Relaxed structures from a DFT study of the aqueous cleavage of the Ge-Ge bond of Ge(GeH3)(OH)2-GeH3 (a cluster model of germanium) by water; 3 further explicit waters

They can include metastable forms and fragments. Learned potentials proposed many of the starting structures.

The reactants' complex (3 Ge, 16 H and 6 O atoms, singlet), relaxed in B3LYP-D4 in a continuum of water:
25
pbc="F F F"
O 1.233 0.109 -0.764
Ge 0.052 -1.043 0.031
O -1.24 0.03 0.764
Ge -0.899 -2.32 -1.822
Ge 1.121 -2.111 1.95
O -0.09 1.842 2.423
O 2.369 1.604 1.244
O -0.088 1.692 -2.529
O -2.513 1.282 -1.326
H 1.714 0.64 -0.079
H -1.769 0.472 0.052
H -2.157 -3.059 -1.33
H -1.275 -1.367 -2.97
H 0.132 -3.348 -2.322
H 1.382 -1.062 3.046
H 2.456 -2.732 1.501
H 0.204 -3.217 2.504
H -0.49 2.711 2.267
H -0.577 1.219 1.821
H 1.52 1.734 1.739
H 2.915 1.052 1.825
H 0.221 2.605 -2.432
H 0.459 1.161 -1.892
H -3 0.643 -1.868
H -1.681 1.465 -1.832

The products' complex (3 Ge, 16 H and 6 O atoms, singlet), relaxed in B3LYP-D4 in a continuum of water:
25
pbc="F F F"
O 2.188 -0.283 1.213
Ge 1.083 -0.213 -0.18
O -0.198 -1.435 0.246
Ge 2.181 -0.598 -2.323
Ge -1.855 -0.008 -3.187
O -0.262 2.502 2.442
O 0.284 1.414 -0.007
O 0.834 0.193 3.534
O -1.04 -1.733 2.834
H -3.199 0.741 -3.157
H -0.861 -1.536 -0.458
H 2.457 0.77 -2.961
H 1.226 -1.431 -3.187
H 3.487 -1.357 -2.048
H -1.913 -1.194 -2.208
H -1.583 -0.535 -4.606
H -0.723 0.948 -2.775
H 0.414 1.042 3.264
H -1.221 2.567 2.559
H -0.137 2.155 1.525
H -0.246 1.65 -0.786
H 1.727 -0.114 2.08
H 0.127 -0.481 3.403
H -0.815 -1.642 1.876
H -1.955 -1.423 2.908

An intermediate (3 Ge, 16 H and 6 O atoms, singlet), relaxed in B3LYP-D4 in a continuum of water:
25
pbc="F F F"
O -1.946 1.623 0.706
Ge -0.389 1.312 -0.168
O -0.934 0.033 -1.329
Ge 0.765 3.236 -1.128
Ge 3.022 -1.074 -0.564
O -3.035 -0.674 1.726
O -0.718 -1.768 1.691
O -0.394 -2.572 -0.717
O 0.548 0.383 1.079
H -1.884 2.362 1.333
H -0.94 0.336 -2.252
H -0.191 3.896 -2.128
H 2.025 2.691 -1.811
H 1.107 4.174 0.037
H 4.485 -1.669 -0.322
H 2.387 -2.494 -0.982
H 3.303 -0.629 -2.075
H -2.738 0.216 1.409
H -3.398 -0.53 2.614
H -1.685 -1.423 1.757
H -0.584 -1.667 -1.071
H -0.623 -2.219 0.768
H 0.573 -2.669 -0.824
H 1.41 0.038 0.686
H -0.166 -0.911 1.564

An intermediate (3 Ge, 16 H and 6 O atoms, singlet), relaxed in B3LYP-D4 in a continuum of water:
25
pbc="F F F"
O 0.73 0.669 -1.886
Ge -0.682 0.002 -0.675
O -1.608 -0.926 0.874
Ge -0.372 2.023 0.692
Ge -2.546 -0.193 -2.241
O 0.312 -0.917 2.731
O 2.171 -1.186 0.952
O 2.912 0.89 -0.376
O 0.327 -1.61 -0.668
H 0.913 0.038 -2.599
H -2.359 -0.391 1.173
H -0.1 3.267 -0.184
H 0.795 1.894 1.693
H -1.657 2.29 1.509
H -2.749 -1.67 -2.643
H -2.314 0.63 -3.527
H -3.849 0.302 -1.577
H 0.233 -1.714 3.276
H -0.466 -0.946 2.09
H 2.531 -0.302 0.579
H 1.561 -1.009 1.754
H 2.118 0.861 -0.997
H 2.858 1.749 0.07
H 1.455 -1.46 0.22
H -0.216 -2.292 -0.239
